Relaxed structures from a DFT study of interstitial H in amorphous Ga-Zn oxide (Ga:Zn = 2:1)

They can include metastable forms and reference structures, such as a clean host or a free molecule. Learned potentials proposed many of the starting structures, and made any amorphous part.

A periodic cell (Ga48HO96Zn24, charge -1), relaxed in HSE06:
169
Lattice="12.7739 0 0 0 12.7739 0 0 0 12.7739" pbc="T T T"
Ga 8.987 1.61 0.129
Ga 0.938 4.49 0.12
O 7.13 4.881 0.35
O 2.837 11.564 0.45
Ga 4.679 11.716 0.401
Ga 3.65 5.528 0.548
Ga 9.125 11.443 0.512
Ga 4.253 8.516 0.706
Zn 3.509 2.868 1.015
O 10.835 7.838 0.985
Ga 1.984 10.003 1.029
O 0.113 9.984 1.076
O 12.676 0.771 1.206
Ga 7.119 8.976 1.177
O 9.826 0.218 1.28
Ga 11.555 6.182 1.271
Zn 1.709 0.113 1.385
O 7.813 10.629 1.449
O 7.915 2.392 1.487
O 2.246 4.53 1.475
Zn 8.416 5.832 1.688
O 3.055 1.299 1.8
Ga 6.571 3.757 1.758
O 12.667 3.837 1.846
O 10.171 5.07 1.896
O 8.254 7.726 1.995
O 5.364 12.338 1.966
O 5.622 8.386 2.072
O 3.061 8.938 2.24
Ga 11.278 0.642 2.344
O 5.094 2.985 2.429
O 4.276 5.882 2.362
Ga 9.835 8.417 2.485
O 10.45 10.102 2.482
O 12.715 6.487 2.618
Ga 12.331 10.599 2.799
O 1.342 11.443 2.759
Ga 11.139 3.801 2.867
Zn 4.507 1.11 3.025
O 7.087 5.128 2.961
Ga 8.555 1.708 3.119
O 10.398 2.124 3.07
Ga 1.121 4.595 3.079
Zn 3.029 7.176 3.191
Ga 6.487 11.9 3.34
Zn 6.049 6.912 3.394
O 8.168 12.713 3.507
Zn 4.121 4.325 3.599
O 11.491 12.118 3.575
Zn 4.545 9.479 3.664
Zn 9.584 11.369 3.749
O 2.356 3.452 3.933
O 10.277 7.44 4.043
O 12.763 9.213 4.043
O 1.844 6.019 4.14
Ga 12.165 7.407 4.08
O 6.225 10.306 4.107
Ga 2.143 11.945 4.309
O 12.069 4.257 4.387
O 5.545 0.344 4.55
O 7.755 2.558 4.485
O 4.419 7.616 4.572
O 2.822 0.785 4.85
Zn 7.226 4.382 4.772
O 7.346 7.565 4.847
O 3.364 10.661 4.792
O 5.279 4.46 5.186
Ga 8.954 6.93 5.335
O 9.075 10.349 5.278
Ga 2.045 2.448 5.392
Zn 7.319 9.463 5.412
Zn 7.081 1.087 5.524
O 0.795 11.633 5.569
Ga 0.273 9.866 5.75
O 0.314 1.82 5.837
O 8.766 5.117 5.775
Ga 1.221 5.884 5.833
O 12.545 7.037 5.833
Ga 12.053 3.45 6.057
Zn 4.304 0.506 6.183
Ga 4.175 7.233 6.315
O 10.327 2.602 6.37
Ga 12.722 0.168 6.522
O 1.048 4.205 6.47
Ga 3.256 10.344 6.581
O 10.941 12.522 6.623
O 8.245 0.151 6.721
Ga 5.039 3.468 6.668
O 11.549 9.719 6.703
Ga 10.111 10.833 6.682
O 3.321 2.751 6.761
O 1.667 9.378 6.826
O 2.476 6.688 6.914
O 5.771 1.729 6.964
O 9.428 7.628 7.027
Ga 9.725 1.072 7.195
Ga 9.468 4.132 7.198
Zn 11.366 7.847 7.244
O 4.21 8.937 7.17
O 6.907 9.675 7.437
O 3.406 11.96 7.438
O 11.303 4.625 7.47
O 5.335 6.721 7.607
H 8.96 6.339 7.882
O 6.213 4.086 7.954
Zn 7.541 11.607 8.024
Zn 2.251 3.706 8.087
Ga 1.729 7.989 8.06
O 9.19 10.529 8.244
O 8.527 2.759 8.315
Ga 8.433 8.743 8.278
O 0.467 12.677 8.291
Ga 5.614 8.553 8.351
O 8.757 5.592 8.52
Ga 6.658 2.158 8.598
Ga 6.619 5.786 8.63
O 12.722 8.039 8.651
O 0.682 2.875 8.832
Ga 2.18 12.089 8.864
O 10.304 0.918 9.036
Ga 12.248 4.201 9.022
O 7.099 7.597 9.076
O 6.993 0.321 9.208
O 3.252 4.598 9.47
Ga 11.798 12.684 9.549
O 2.57 7.591 9.619
O 1.928 10.43 9.584
O 0.471 5.598 9.74
Ga 9.583 2.412 9.83
O 9.482 8.355 9.775
Zn 0.115 9.796 9.834
O 11.422 10.97 9.818
O 2.714 0.69 9.937
O 5.532 2.405 10.037
O 4.997 9.259 9.964
O 10.88 3.644 10.109
Ga 9.768 6.551 10.077
Ga 12.106 7.024 10.214
Ga 2.26 5.9 10.269
Zn 1.266 1.893 10.351
Zn 9.693 10.223 10.367
Zn 4.466 0.93 10.464
O 6.406 5.229 10.482
Zn 4.681 4.016 10.621
Zn 3.11 9.218 10.626
O 7.568 10.67 10.59
Ga 7.074 12.426 10.911
O 12.528 0.729 10.983
O 8.371 2.632 11.242
Ga 6.313 9.489 11.201
O 12.453 8.504 11.302
Ga 7.728 4.34 11.452
O 9.158 5.491 11.474
O 5.393 12.584 11.687
O 0.892 2.867 12.047
Zn 10.699 4.325 11.95
Zn 6.323 6.535 12.024
O 8.424 0.035 12.071
O 2.159 5.685 12.059
O 7.188 8.226 12.213
O 10.201 10.339 12.304
Ga 12.274 1.73 12.487
O 12.155 5.48 12.475
O 2.703 8.942 12.466
O 4.419 3.989 12.55
O 4.562 6.946 12.552
O 10.619 2.508 12.701
Ga 11.588 9.215 12.749
O 5.308 9.995 12.757
